Relaxed structures from a DFT study of a Si vacancy near the interface of pseudomorphic Si0.75Ge0.25 on Si(001)

They can include metastable forms and reference structures, such as a clean host or a free molecule. Learned potentials proposed many of the starting structures, and made any amorphous part.

A periodic cell (Ge30Si209, charge -1, net moment 1 μB), relaxed in r2SCAN:
239
Lattice="12.174 0 0 0 12.174 0 0 0 32.9198" pbc="T T T"
Si 7.914 0.614 0.674
Si 11.564 1.868 0.678
Si 3.038 3.047 0.694
Si 6.678 4.301 0.675
Ge 10.342 5.489 0.702
Si 1.83 6.699 0.695
Si 5.469 7.94 0.692
Ge 9.12 9.149 0.702
Ge 0.63 10.323 0.677
Si 4.271 11.582 0.697
Si 6.101 6.12 2.046
Ge 0.009 0.037 2.078
Si 3.655 1.227 2.07
Ge 7.304 2.455 2.074
Si 10.964 3.644 2.097
Si 2.404 4.862 2.052
Si 9.746 7.321 2.112
Si 1.227 8.492 2.099
Si 4.854 9.752 2.076
Si 8.468 10.991 2.079
Ge 4.245 5.504 3.435
Si 7.905 6.718 3.434
Si 1.86 0.617 3.462
Si 5.464 1.804 3.458
Si 9.157 3.037 3.472
Si 0.599 4.283 3.455
Si 11.577 7.902 3.472
Si 3.037 9.144 3.461
Si 6.666 10.36 3.457
Ge 10.303 11.575 3.492
Si 6.078 0.006 4.842
Si 3.605 7.324 4.842
Si 7.286 8.521 4.793
Si 10.965 9.714 4.83
Si 2.458 10.978 4.826
Si 9.711 1.248 4.893
Ge 1.203 2.44 4.868
Ge 4.861 3.631 4.877
Ge 8.523 4.883 4.854
Si 12.172 6.082 4.857
Si 7.878 0.641 6.228
Si 1.816 6.683 6.231
Ge 5.472 7.884 6.213
Ge 9.126 9.081 6.209
Ge 0.612 10.366 6.228
Si 4.251 11.612 6.21
Si 11.527 1.826 6.272
Si 3.023 3.049 6.289
Si 6.697 4.254 6.269
Si 10.373 5.467 6.255
Si 12.161 0.025 7.649
Si 3.644 1.222 7.63
Si 7.291 2.437 7.63
Si 10.947 3.649 7.644
Si 2.419 4.874 7.635
Si 6.068 6.05 7.638
Si 9.71 7.247 7.629
Si 1.197 8.494 7.595
Ge 4.865 9.778 7.616
Ge 8.523 10.974 7.624
Si 1.821 0.621 9.002
Si 5.464 1.848 8.997
Si 9.116 3.025 9.006
Si 0.601 4.259 9.013
Si 4.25 5.436 9.009
Si 7.893 6.644 8.992
Ge 11.543 7.907 9.017
Ge 2.989 9.128 9.024
Si 6.695 10.35 9.018
Si 10.363 11.569 9.033
Ge 6.098 0.02 10.4
Si 9.717 1.204 10.381
Si 1.235 2.442 10.374
Si 4.854 3.635 10.407
Si 8.477 4.834 10.371
Si 0.009 6.063 10.404
Ge 3.634 7.246 10.442
Ge 7.296 8.497 10.396
Si 10.936 9.754 10.424
Si 2.361 10.976 10.393
Si 7.939 0.616 11.806
Ge 11.573 1.781 11.764
Si 3.024 3.038 11.78
Si 6.684 4.241 11.776
Ge 10.308 5.491 11.762
Si 1.78 6.64 11.836
Si 5.478 7.864 11.818
Si 9.122 9.15 11.798
Si 0.588 10.329 11.788
Ge 4.199 11.569 11.79
Si 1.214 8.508 13.149
Si 3.58 1.23 13.18
Si 7.315 2.436 13.157
Ge 10.937 3.633 13.206
Si 2.406 4.815 13.204
Si 6.087 6.05 13.176
Si 9.683 7.324 13.161
Ge 4.857 9.703 13.212
Si 8.517 10.96 13.177
Si 12.159 12.118 13.187
Ge 5.457 1.815 14.541
Si 4.249 5.454 14.532
Ge 11.532 7.931 14.542
Si 1.792 0.554 14.557
Si 9.088 3.041 14.582
Si 0.605 4.175 14.604
Si 7.894 6.702 14.555
Si 2.989 9.097 14.58
Si 6.715 10.35 14.573
Si 10.336 11.539 14.556
Si 4.84 3.661 15.933
Si 8.496 4.875 15.922
Ge 0.001 6.042 15.944
Si 3.662 7.276 15.902
Si 7.327 8.536 15.94
Si 2.388 10.929 15.942
Si 6.063 12.145 15.942
Ge 9.696 1.185 15.978
Si 10.927 9.754 15.967
Ge 1.134 2.303 16.056
Si 7.846 0.562 17.348
Si 3.042 3.015 17.316
Si 6.67 4.268 17.284
Si 10.313 5.437 17.312
Si 1.878 6.655 17.289
Si 5.479 7.921 17.265
Si 0.573 10.332 17.348
Si 4.225 11.545 17.274
Si 9.113 9.201 17.355
Si 11.464 1.614 17.547
Si 7.271 2.443 18.645
Si 6.087 6.104 18.638
Si 9.749 7.318 18.634
Si 1.259 8.477 18.611
Si 4.872 9.743 18.633
Si 3.618 1.183 18.656
Si 10.912 3.607 18.69
Si 2.438 4.844 18.663
Si 8.622 11.057 18.79
Si 11.988 11.846 19.031
Si 1.783 0.57 20.028
Si 5.448 1.825 20.009
Si 9.084 3.026 20.046
Si 0.589 4.265 20.003
Si 4.266 5.489 20.004
Si 7.916 6.728 19.992
Si 11.594 7.956 19.966
Si 3.053 9.144 19.995
Si 6.706 10.391 19.966
Si 11.128 10.048 20.991
Si 9.725 1.075 21.183
Si 8.507 4.897 21.349
Si 0.007 6.122 21.343
Si 7.337 8.585 21.324
Si 6.104 0.019 21.362
Si 1.193 2.431 21.361
Si 4.862 3.663 21.362
Si 3.678 7.328 21.352
Si 2.501 10.974 21.384
Si 9.257 9.324 22.493
Si 11.482 1.814 22.628
Si 7.95 0.664 22.666
Si 3.026 3.062 22.708
Si 6.691 4.291 22.714
Si 10.348 5.52 22.691
Si 1.839 6.724 22.702
Si 5.516 7.953 22.7
Si 0.62 10.393 22.651
Si 4.303 11.594 22.733
Si 9.782 7.439 23.942
Si 12.171 0.039 24.025
Si 10.951 3.663 24.026
Si 1.214 8.564 24.034
Si 8.552 11.004 24.007
Si 3.656 1.246 24.073
Si 7.311 2.46 24.054
Si 2.437 4.896 24.065
Si 6.097 6.127 24.062
Si 4.895 9.762 24.074
Si 1.815 0.64 25.409
Si 5.487 1.858 25.42
Si 9.137 3.076 25.409
Si 0.598 4.283 25.405
Si 4.268 5.512 25.42
Si 7.959 6.777 25.354
Si 11.567 7.956 25.394
Si 3.044 9.167 25.406
Si 6.737 10.374 25.399
Si 10.358 11.598 25.401
Si 8.541 4.929 26.739
Si 6.104 0.023 26.767
Si 9.747 1.248 26.774
Si 1.218 2.466 26.777
Si 4.877 3.684 26.779
Si 12.167 6.119 26.76
Si 3.648 7.339 26.772
Si 7.325 8.553 26.769
Si 10.962 9.774 26.771
Si 2.435 10.99 26.772
Si 7.92 0.637 28.137
Si 11.57 1.855 28.144
Si 3.048 3.073 28.139
Si 6.712 4.306 28.119
Si 10.35 5.506 28.134
Si 1.822 6.725 28.13
Si 5.487 7.94 28.123
Si 9.142 9.16 28.142
Si 0.614 10.374 28.138
Si 4.269 11.591 28.13
Si 0.007 0.025 29.503
Si 3.659 1.244 29.5
Si 7.309 2.469 29.492
Si 10.957 3.68 29.508
Si 2.433 4.899 29.498
Si 6.083 6.114 29.495
Si 9.738 7.326 29.501
Si 1.22 8.547 29.502
Si 4.877 9.76 29.49
Si 8.526 10.985 29.506
Si 1.834 0.629 30.868
Si 5.482 1.855 30.867
Si 9.127 3.063 30.869
Si 0.616 4.286 30.868
Si 4.258 5.503 30.869
Si 7.905 6.719 30.86
Si 11.566 7.928 30.859
Si 3.057 9.145 30.862
Si 6.694 10.371 30.863
Si 10.355 11.594 30.866
Si 6.088 0.021 32.234
Si 9.742 1.238 32.241
Si 1.22 2.455 32.234
Si 4.856 3.674 32.24
Si 8.493 4.886 32.22
Si 0.018 6.115 32.23
Si 3.65 7.323 32.246
Si 7.275 8.535 32.224
Si 10.953 9.754 32.206
Si 2.474 10.977 32.22

A periodic cell (Ge30Si209, charge -4), relaxed in r2SCAN:
239
Lattice="12.174 0 0 0 12.174 0 0 0 32.9198" pbc="T T T"
Si 7.936 0.602 0.674
Si 11.586 1.86 0.675
Si 3.059 3.04 0.693
Si 6.699 4.292 0.677
Ge 10.362 5.481 0.704
Si 1.851 6.693 0.696
Si 5.491 7.933 0.696
Ge 9.142 9.14 0.702
Ge 0.654 10.314 0.673
Si 4.294 11.576 0.697
Si 2.417 4.853 2.05
Si 6.116 6.11 2.047
Ge 0.025 0.028 2.077
Si 3.671 1.22 2.069
Ge 7.322 2.444 2.075
Si 10.981 3.633 2.097
Si 9.758 7.312 2.117
Si 1.242 8.483 2.102
Si 4.868 9.745 2.079
Si 8.483 10.98 2.083
Ge 4.256 5.499 3.434
Si 7.916 6.712 3.436
Si 1.874 0.614 3.461
Si 5.477 1.8 3.457
Si 9.173 3.032 3.474
Si 0.612 4.279 3.454
Si 11.588 7.897 3.475
Si 3.049 9.141 3.464
Si 6.679 10.355 3.46
Ge 10.316 11.571 3.494
Si 6.085 0.002 4.841
Si 3.608 7.318 4.842
Si 7.294 8.514 4.793
Si 10.971 9.708 4.831
Si 2.465 10.975 4.825
Si 9.72 1.243 4.894
Ge 1.208 2.434 4.869
Ge 4.867 3.624 4.879
Ge 8.527 4.875 4.856
Si 0 6.075 4.857
Si 7.884 0.639 6.229
Si 1.816 6.681 6.231
Ge 5.475 7.881 6.215
Ge 9.131 9.079 6.211
Ge 0.617 10.368 6.23
Si 4.256 11.615 6.21
Si 11.53 1.828 6.278
Si 3.026 3.048 6.292
Si 6.699 4.251 6.275
Si 10.374 5.466 6.261
Si 3.642 1.221 7.631
Si 7.289 2.433 7.633
Si 2.413 4.873 7.634
Si 6.062 6.045 7.642
Si 9.703 7.244 7.635
Si 1.194 8.492 7.593
Ge 4.864 9.779 7.614
Ge 8.522 10.972 7.63
Si 12.159 0.025 7.655
Si 10.942 3.648 7.651
Si 1.817 0.626 9.006
Si 5.46 1.849 8.997
Si 9.106 3.029 9.014
Si 0.595 4.263 9.016
Si 4.241 5.438 9.008
Si 7.883 6.645 8.996
Ge 11.537 7.911 9.018
Ge 2.984 9.135 9.019
Si 6.691 10.349 9.021
Si 10.359 11.573 9.04
Ge 6.088 0.018 10.4
Si 9.705 1.206 10.386
Si 1.226 2.446 10.378
Si 4.838 3.635 10.406
Si 8.455 4.836 10.379
Si 12.171 6.067 10.406
Ge 3.624 7.253 10.438
Ge 7.279 8.494 10.405
Si 10.923 9.754 10.43
Si 2.35 10.977 10.394
Si 7.923 0.619 11.809
Ge 11.562 1.79 11.77
Si 3.013 3.043 11.789
Si 6.654 4.252 11.786
Ge 10.29 5.503 11.762
Si 1.772 6.657 11.83
Si 5.459 7.865 11.831
Si 9.105 9.153 11.804
Si 0.578 10.333 11.792
Ge 4.187 11.567 11.794
Si 3.565 1.224 13.182
Si 7.286 2.439 13.152
Ge 10.921 3.649 13.206
Si 2.402 4.84 13.191
Si 6.044 6.051 13.199
Si 9.658 7.329 13.171
Si 1.197 8.514 13.155
Ge 4.832 9.699 13.225
Si 8.492 10.96 13.182
Si 12.146 12.122 13.189
Ge 5.435 1.817 14.548
Ge 11.513 7.937 14.546
Si 1.78 0.551 14.561
Si 9.058 3.058 14.563
Si 0.605 4.224 14.575
Si 4.204 5.474 14.578
Si 7.862 6.696 14.56
Si 2.964 9.097 14.6
Si 6.692 10.348 14.583
Si 10.316 11.54 14.55
Ge 9.68 1.207 15.942
Si 4.824 3.66 15.95
Si 8.473 4.873 15.929
Si 7.269 8.515 15.944
Ge 1.161 2.368 15.99
Ge 12.157 6.057 15.959
Si 3.578 7.289 15.972
Si 10.895 9.756 15.97
Si 2.357 10.922 15.965
Si 6.036 12.142 15.952
Si 7.839 0.584 17.324
Si 3.029 3.028 17.335
Si 6.654 4.262 17.297
Si 10.291 5.449 17.308
Si 5.425 7.915 17.3
Si 9.084 9.114 17.329
Si 4.198 11.542 17.3
Si 11.491 1.744 17.415
Si 1.77 6.722 17.398
Si 0.532 10.329 17.367
Si 3.595 1.181 18.687
Si 7.26 2.432 18.663
Si 10.917 3.637 18.677
Si 2.409 4.858 18.682
Si 6.056 6.087 18.658
Si 9.727 7.274 18.673
Si 4.788 9.727 18.676
Si 8.465 10.953 18.686
Si 1.049 8.517 18.799
Si 12.024 12.06 18.819
Si 5.441 1.804 20.029
Si 9.094 3.045 20.029
Si 0.588 4.244 20.026
Si 4.244 5.483 20.025
Si 7.881 6.721 20.004
Si 2.959 9.127 20.046
Si 6.641 10.312 20.011
Si 1.754 0.553 20.053
Si 11.344 7.992 20.237
Si 10.186 11.356 20.256
Si 9.691 1.204 21.363
Si 1.193 2.415 21.382
Si 4.868 3.654 21.376
Si 8.534 4.901 21.365
Si 0.01 6.092 21.353
Si 3.716 7.336 21.383
Si 7.584 8.626 21.357
Si 2.263 10.894 21.448
Si 6.05 12.146 21.381
Si 10.034 9.438 22.054
Si 7.896 0.603 22.749
Si 11.54 1.797 22.733
Si 3.038 3.044 22.726
Si 6.713 4.28 22.72
Si 10.384 5.49 22.736
Si 1.856 6.724 22.719
Si 5.644 7.98 22.656
Si 0.317 10.245 22.745
Si 4.19 11.539 22.72
Si 9.888 7.506 23.848
Si 8.738 10.878 23.861
Si 6.153 6.144 24.046
Si 3.669 1.219 24.079
Si 7.318 2.452 24.076
Si 10.976 3.648 24.075
Si 2.464 4.892 24.072
Si 1.256 8.553 24.089
Si 4.948 9.748 24.053
Si 0.024 12.155 24.094
Si 8.055 6.802 25.29
Si 6.86 10.358 25.299
Si 1.849 0.62 25.436
Si 5.505 1.835 25.43
Si 9.155 3.057 25.436
Si 0.637 4.271 25.432
Si 4.317 5.507 25.408
Si 11.607 7.906 25.418
Si 3.114 9.14 25.413
Si 10.354 11.596 25.425
Si 8.575 4.944 26.717
Si 7.372 8.546 26.725
Si 6.171 12.152 26.723
Si 9.767 1.233 26.802
Si 1.253 2.45 26.796
Si 4.907 3.674 26.776
Si 0.031 6.097 26.795
Si 3.696 7.317 26.782
Si 10.993 9.753 26.764
Si 2.485 10.962 26.777
Si 7.94 0.621 28.144
Si 3.085 3.065 28.146
Si 6.751 4.303 28.106
Si 10.376 5.486 28.142
Si 1.867 6.707 28.144
Si 5.544 7.927 28.108
Si 9.172 9.146 28.131
Si 0.647 10.355 28.132
Si 4.33 11.569 28.111
Si 11.598 1.844 28.156
Si 0.041 0.006 29.502
Si 3.703 1.223 29.488
Si 7.333 2.461 29.487
Si 10.982 3.665 29.519
Si 2.471 4.885 29.512
Si 6.12 6.102 29.491
Si 9.762 7.314 29.499
Si 1.252 8.534 29.504
Si 4.917 9.741 29.482
Si 8.553 10.966 29.504
Si 1.871 0.617 30.859
Si 5.511 1.848 30.867
Si 9.15 3.048 30.872
Si 0.643 4.276 30.873
Si 4.295 5.495 30.873
Si 7.935 6.707 30.863
Si 11.593 7.915 30.856
Si 3.091 9.134 30.857
Si 6.724 10.358 30.864
Si 10.383 11.58 30.863
Si 6.113 0.009 32.231
Si 9.764 1.222 32.24
Si 1.246 2.44 32.23
Si 4.881 3.662 32.242
Si 8.515 4.872 32.221
Si 0.041 6.104 32.231
Si 3.675 7.314 32.247
Si 7.297 8.521 32.225
Si 10.976 9.74 32.201
Si 2.503 10.966 32.216

A periodic cell (Ge30Si209, charge -4), relaxed in r2SCAN:
239
Lattice="12.174 0 0 0 12.174 0 0 0 32.9198" pbc="T T T"
Si 7.896 0.59 0.673
Si 11.547 1.851 0.681
Si 3.021 3.027 0.699
Si 6.661 4.279 0.671
Ge 10.324 5.471 0.697
Si 1.81 6.681 0.697
Si 5.449 7.915 0.688
Ge 9.098 9.129 0.695
Ge 0.611 10.303 0.679
Si 4.251 11.558 0.704
Si 6.095 6.103 2.043
Ge 0.004 0.024 2.082
Si 3.651 1.213 2.073
Ge 7.301 2.44 2.071
Si 10.959 3.633 2.098
Si 2.395 4.848 2.053
Si 9.737 7.308 2.111
Si 1.221 8.476 2.104
Si 4.846 9.731 2.078
Si 8.461 10.973 2.08
Ge 4.241 5.495 3.434
Si 7.901 6.707 3.431
Si 1.859 0.61 3.465
Si 5.464 1.796 3.456
Si 9.157 3.028 3.472
Si 0.596 4.276 3.456
Si 11.57 7.892 3.474
Si 3.033 9.134 3.466
Si 6.663 10.348 3.458
Ge 10.299 11.566 3.494
Si 6.089 0.004 4.839
Si 3.612 7.319 4.845
Si 7.297 8.515 4.791
Si 10.975 9.71 4.83
Si 2.469 10.976 4.827
Si 9.724 1.246 4.893
Ge 1.213 2.438 4.871
Ge 4.872 3.627 4.878
Ge 8.532 4.879 4.854
Si 0.003 6.078 4.857
Si 7.894 0.642 6.227
Si 1.825 6.684 6.233
Ge 5.485 7.886 6.215
Ge 9.139 9.081 6.21
Ge 0.626 10.37 6.231
Si 4.267 11.62 6.21
Si 11.541 1.828 6.278
Si 3.038 3.052 6.294
Si 6.711 4.255 6.273
Si 10.385 5.466 6.26
Si 3.671 1.231 7.634
Si 7.318 2.443 7.63
Si 10.972 3.655 7.65
Si 2.442 4.883 7.636
Si 6.092 6.056 7.639
Si 9.733 7.252 7.632
Si 1.223 8.503 7.596
Ge 4.898 9.794 7.614
Ge 8.553 10.982 7.627
Si 0.015 0.034 7.657
Si 1.853 0.636 9.01
Si 5.495 1.862 8.998
Si 9.142 3.035 9.011
Si 0.63 4.269 9.017
Si 4.276 5.451 9.007
Si 7.918 6.655 8.991
Ge 11.571 7.919 9.018
Ge 3.022 9.152 9.017
Si 6.729 10.366 9.022
Si 10.393 11.582 9.04
Ge 6.147 0.042 10.405
Si 9.757 1.221 10.388
Si 1.28 2.461 10.383
Si 4.891 3.656 10.406
Si 8.509 4.85 10.373
Si 0.049 6.082 10.403
Ge 3.684 7.279 10.432
Ge 7.337 8.513 10.398
Si 10.977 9.77 10.43
Si 2.408 10.996 10.4
Si 7.985 0.646 11.823
Ge 11.617 1.804 11.772
Si 3.075 3.061 11.791
Si 6.717 4.269 11.783
Ge 10.345 5.517 11.759
Si 1.833 6.684 11.815
Si 5.528 7.887 11.825
Si 9.163 9.17 11.803
Si 0.636 10.35 11.792
Ge 4.255 11.588 11.798
Si 3.657 1.252 13.189
Si 7.362 2.477 13.169
Ge 10.984 3.668 13.205
Si 2.478 4.879 13.175
Si 6.137 6.079 13.189
Si 9.733 7.35 13.168
Si 1.271 8.535 13.153
Ge 4.923 9.723 13.225
Si 8.566 10.982 13.183
Si 0.048 12.143 13.192
Si 0.677 4.272 14.546
Si 4.302 5.493 14.546
Ge 11.586 7.963 14.545
Si 1.87 0.58 14.551
Ge 5.531 1.835 14.578
Si 9.13 3.105 14.591
Si 7.951 6.724 14.569
Si 3.054 9.117 14.583
Si 6.783 10.367 14.599
Si 10.391 11.566 14.551
Ge 9.75 1.235 15.94
Ge 1.264 2.433 15.94
Si 4.915 3.704 15.949
Si 3.702 7.304 15.934
Si 2.472 10.95 15.943
Si 8.574 4.936 15.975
Ge 0.053 6.084 15.96
Si 7.383 8.542 15.966
Si 10.99 9.789 15.97
Si 6.16 12.157 15.99
Si 11.588 1.843 17.331
Si 3.115 3.067 17.318
Si 6.741 4.3 17.313
Si 1.902 6.713 17.325
Si 5.533 7.932 17.293
Si 0.649 10.373 17.328
Si 4.307 11.559 17.307
Si 7.97 0.576 17.395
Si 10.384 5.549 17.39
Si 9.2 9.159 17.368
Si 0.009 0.027 18.685
Si 3.689 1.223 18.659
Si 7.33 2.452 18.666
Si 10.976 3.67 18.677
Si 2.478 4.879 18.68
Si 6.15 6.128 18.684
Si 1.269 8.523 18.676
Si 4.943 9.743 18.677
Si 9.886 7.414 18.804
Si 8.684 10.962 18.807
Si 1.861 0.593 20.003
Si 5.502 1.827 20.022
Si 9.142 3.061 20.029
Si 0.634 4.262 20.026
Si 4.306 5.505 20.032
Si 3.09 9.166 20.01
Si 6.773 10.351 20.048
Si 7.985 6.76 20.052
Si 11.721 8.119 20.241
Si 10.566 11.482 20.247
Si 9.727 1.213 21.355
Si 1.2 2.408 21.364
Si 4.873 3.652 21.376
Si 8.541 4.893 21.381
Si 0.044 6.104 21.36
Si 3.689 7.335 21.381
Si 2.155 10.858 21.355
Si 6.024 12.146 21.382
Si 7.475 8.588 21.45
Si 11.872 10.047 22.053
Si 7.884 0.581 22.722
Si 11.529 1.816 22.737
Si 3.026 3.028 22.717
Si 6.701 4.264 22.729
Si 10.371 5.51 22.732
Si 1.842 6.702 22.745
Si 5.549 7.943 22.721
Si 9.421 9.237 22.747
Si 4.096 11.504 22.653
Si 1.002 8.604 23.857
Si 12.026 11.974 23.852
Si 3.586 1.164 24.044
Si 7.276 2.413 24.073
Si 10.938 3.659 24.074
Si 2.421 4.855 24.075
Si 6.07 6.088 24.081
Si 9.715 7.325 24.093
Si 4.793 9.735 24.052
Si 8.484 10.927 24.093
Si 1.686 0.507 25.291
Si 2.881 9.122 25.297
Si 5.423 1.798 25.408
Si 9.104 3.034 25.431
Si 0.587 4.25 25.435
Si 4.234 5.47 25.429
Si 7.892 6.686 25.436
Si 11.561 7.886 25.421
Si 6.626 10.342 25.415
Si 10.309 11.576 25.421
Si 1.165 2.36 26.717
Si 3.569 7.327 26.721
Si 2.371 10.934 26.722
Si 9.709 1.21 26.798
Si 4.833 3.629 26.776
Si 8.487 4.854 26.795
Si 12.147 6.074 26.799
Si 7.258 8.518 26.778
Si 10.922 9.727 26.763
Si 6.042 12.162 26.786
Si 7.873 0.601 28.146
Si 11.54 1.819 28.145
Si 2.991 3.001 28.106
Si 6.655 4.238 28.147
Si 1.8 6.686 28.142
Si 5.411 7.907 28.106
Si 9.097 9.127 28.134
Si 0.573 10.336 28.127
Si 4.196 11.55 28.113
Si 10.317 5.461 28.152
Si 3.614 1.201 29.497
Si 7.267 2.419 29.517
Si 10.933 3.641 29.52
Si 2.405 4.844 29.482
Si 6.032 6.08 29.483
Si 9.7 7.296 29.498
Si 1.19 8.518 29.501
Si 4.828 9.729 29.481
Si 8.492 10.95 29.506
Si 12.152 12.162 29.501
Si 7.864 6.689 30.849
Si 1.799 0.6 30.874
Si 5.439 1.812 30.876
Si 9.099 3.028 30.874
Si 0.593 4.257 30.871
Si 4.223 5.459 30.864
Si 11.535 7.901 30.855
Si 3.023 9.117 30.866
Si 6.655 10.341 30.854
Si 10.326 11.565 30.864
Si 9.723 1.21 32.244
Si 1.201 2.431 32.238
Si 4.835 3.642 32.242
Si 8.471 4.863 32.213
Si 0 6.093 32.226
Si 3.624 7.291 32.24
Si 7.247 8.509 32.215
Si 10.932 9.729 32.201
Si 2.453 10.953 32.224
Si 6.063 12.16 32.238

A periodic cell (Ge30Si209, charge -4), relaxed in r2SCAN:
239
Lattice="12.174 0 0 0 12.174 0 0 0 32.9198" pbc="T T T"
Si 7.924 0.582 0.675
Si 11.575 1.838 0.679
Si 3.048 3.015 0.695
Si 6.689 4.269 0.674
Ge 10.352 5.457 0.701
Si 1.835 6.666 0.695
Si 5.475 7.906 0.692
Ge 9.127 9.119 0.702
Ge 0.636 10.291 0.679
Si 4.276 11.548 0.704
Si 6.111 6.092 2.046
Ge 0.019 0.011 2.082
Si 3.665 1.201 2.073
Ge 7.317 2.429 2.075
Si 10.977 3.618 2.098
Si 2.413 4.834 2.052
Si 9.754 7.295 2.115
Si 1.234 8.462 2.103
Si 4.86 9.722 2.08
Si 8.477 10.964 2.083
Ge 4.251 5.493 3.434
Si 7.911 6.706 3.435
Si 1.868 0.606 3.465
Si 5.472 1.794 3.457
Si 9.168 3.026 3.473
Si 0.607 4.272 3.456
Si 11.581 7.889 3.476
Si 3.04 9.131 3.465
Si 6.672 10.347 3.459
Ge 10.308 11.565 3.498
Si 6.087 0.001 4.841
Si 3.611 7.317 4.844
Si 7.297 8.514 4.793
Si 10.973 9.707 4.832
Si 2.467 10.972 4.828
Si 9.72 1.243 4.896
Ge 1.209 2.432 4.871
Ge 4.869 3.623 4.88
Ge 8.53 4.875 4.855
Si 0.002 6.073 4.858
Si 7.884 0.648 6.231
Si 1.818 6.69 6.231
Ge 5.478 7.894 6.216
Ge 9.133 9.089 6.213
Ge 0.617 10.377 6.233
Si 4.258 11.625 6.211
Si 11.53 1.837 6.279
Si 3.028 3.057 6.293
Si 6.702 4.261 6.274
Si 10.376 5.474 6.261
Si 3.65 1.236 7.633
Si 7.297 2.449 7.634
Si 2.422 4.886 7.634
Si 6.074 6.062 7.639
Si 9.715 7.258 7.634
Si 1.204 8.507 7.594
Ge 4.879 9.799 7.617
Ge 8.534 10.989 7.632
Si 12.167 0.041 7.658
Si 10.949 3.662 7.652
Si 1.824 0.653 9.008
Si 5.468 1.875 8.999
Si 9.114 3.054 9.017
Si 0.603 4.287 9.015
Si 4.252 5.463 9.003
Si 7.895 6.669 8.994
Ge 11.548 7.935 9.018
Ge 2.997 9.162 9.016
Si 6.706 10.379 9.027
Si 10.368 11.601 9.047
Ge 6.113 0.056 10.408
Si 9.723 1.242 10.396
Si 1.24 2.479 10.382
Si 4.853 3.668 10.405
Si 8.469 4.868 10.382
Si 0.014 6.096 10.404
Ge 3.648 7.286 10.43
Ge 7.305 8.523 10.403
Si 10.942 9.784 10.431
Si 2.367 11.008 10.392
Si 7.944 0.674 11.83
Ge 11.579 1.837 11.781
Si 3.026 3.095 11.788
Si 6.666 4.291 11.789
Ge 10.307 5.54 11.761
Si 1.794 6.704 11.817
Si 5.485 7.897 11.822
Si 9.127 9.191 11.806
Si 0.596 10.371 11.793
Ge 4.206 11.606 11.786
Si 3.597 1.277 13.164
Si 7.318 2.507 13.18
Ge 10.946 3.705 13.222
Si 2.423 4.904 13.189
Si 6.063 6.092 13.203
Si 9.687 7.369 13.172
Si 1.22 8.553 13.154
Ge 4.863 9.736 13.204
Si 8.521 11.007 13.183
Si 12.172 12.166 13.19
Si 1.819 0.613 14.541
Ge 5.454 1.871 14.551
Si 9.09 3.148 14.606
Si 0.627 4.324 14.582
Si 4.218 5.533 14.588
Si 7.89 6.73 14.553
Ge 11.537 7.985 14.553
Si 3.004 9.136 14.579
Si 6.715 10.388 14.567
Si 10.345 11.592 14.555
Si 6.072 0.013 15.936
Ge 9.715 1.271 15.943
Ge 1.216 2.46 15.941
Si 7.295 8.549 15.914
Si 2.419 10.975 15.916
Si 4.848 3.72 15.954
Si 8.534 4.98 16.001
Ge 12.166 6.135 16.015
Si 3.579 7.347 15.995
Si 10.931 9.809 15.972
Si 7.869 0.619 17.315
Si 3.046 3.11 17.34
Si 6.688 4.302 17.298
Si 5.467 7.94 17.276
Si 9.099 9.139 17.303
Si 0.615 10.398 17.307
Si 4.244 11.582 17.285
Si 11.55 1.898 17.351
Si 10.317 5.639 17.456
Si 1.76 6.845 17.459
Si 4.874 9.755 18.648
Si 8.533 10.975 18.644
Si 12.143 0.036 18.653
Si 3.641 1.242 18.655
Si 7.298 2.458 18.652
Si 10.939 3.733 18.697
Si 2.387 4.937 18.698
Si 6.067 6.111 18.653
Si 9.811 7.534 18.883
Si 1.022 8.672 18.875
Si 1.806 0.643 20.01
Si 5.482 1.821 20.011
Si 9.152 2.966 20.023
Si 4.248 5.5 20.022
Si 7.911 6.686 19.992
Si 3.037 9.17 19.988
Si 6.721 10.318 20.002
Si 10.447 11.269 19.99
Si 0.544 4.434 20.08
Si 11.258 8.828 20.69
Si 9.801 1.04 21.294
Si 1.19 2.504 21.349
Si 4.87 3.652 21.363
Si 8.544 4.834 21.355
Si 12.072 6.377 21.382
Si 3.622 7.326 21.369
Si 7.31 8.479 21.383
Si 2.44 10.968 21.374
Si 6.11 12.148 21.352
Si 9.329 8.981 22.491
Si 0.54 10.119 22.485
Si 7.97 0.531 22.686
Si 11.574 1.743 22.683
Si 3.043 3.024 22.713
Si 6.717 4.225 22.711
Si 10.378 5.434 22.721
Si 1.808 6.665 22.73
Si 5.471 7.887 22.715
Si 4.283 11.547 22.71
Si 8.626 10.808 23.935
Si 0.009 12.001 23.925
Si 7.335 2.37 24.044
Si 10.964 3.577 24.047
Si 3.663 1.186 24.062
Si 2.446 4.841 24.072
Si 6.095 6.053 24.071
Si 9.73 7.257 24.054
Si 1.248 8.508 24.058
Si 4.887 9.713 24.072
Si 1.807 0.516 25.352
Si 5.503 1.781 25.411
Si 9.146 2.99 25.42
Si 0.614 4.206 25.412
Si 4.274 5.436 25.431
Si 7.927 6.654 25.431
Si 11.58 7.869 25.398
Si 3.063 9.1 25.432
Si 6.774 10.287 25.359
Si 10.378 11.494 25.36
Si 9.763 1.145 26.749
Si 1.222 2.357 26.741
Si 6.132 12.111 26.744
Si 4.893 3.604 26.78
Si 8.531 4.818 26.781
Si 0.008 6.044 26.769
Si 3.669 7.269 26.785
Si 7.321 8.483 26.779
Si 10.975 9.692 26.764
Si 2.452 10.924 26.778
Si 7.936 0.562 28.127
Si 11.578 1.778 28.125
Si 3.052 2.986 28.117
Si 10.359 5.435 28.138
Si 1.836 6.656 28.135
Si 5.496 7.878 28.143
Si 9.15 9.097 28.138
Si 0.623 10.311 28.135
Si 4.292 11.529 28.123
Si 6.709 4.216 28.151
Si 3.677 1.179 29.497
Si 7.32 2.385 29.503
Si 10.97 3.608 29.501
Si 2.447 4.823 29.487
Si 6.095 6.048 29.506
Si 9.747 7.264 29.499
Si 1.231 8.487 29.501
Si 4.884 9.704 29.498
Si 8.536 10.921 29.507
Si 0.018 12.137 29.502
Si 1.846 0.578 30.865
Si 5.491 1.797 30.877
Si 9.14 3.008 30.869
Si 0.627 4.229 30.862
Si 4.264 5.445 30.869
Si 7.916 6.669 30.865
Si 11.574 7.878 30.857
Si 3.062 9.098 30.866
Si 6.703 10.323 30.867
Si 10.364 11.546 30.866
Si 9.755 1.192 32.243
Si 1.234 2.408 32.232
Si 4.87 3.625 32.242
Si 8.507 4.838 32.218
Si 0.03 6.065 32.222
Si 3.657 7.274 32.244
Si 7.284 8.489 32.225
Si 10.962 9.707 32.201
Si 2.482 10.934 32.223
Si 6.097 12.144 32.243
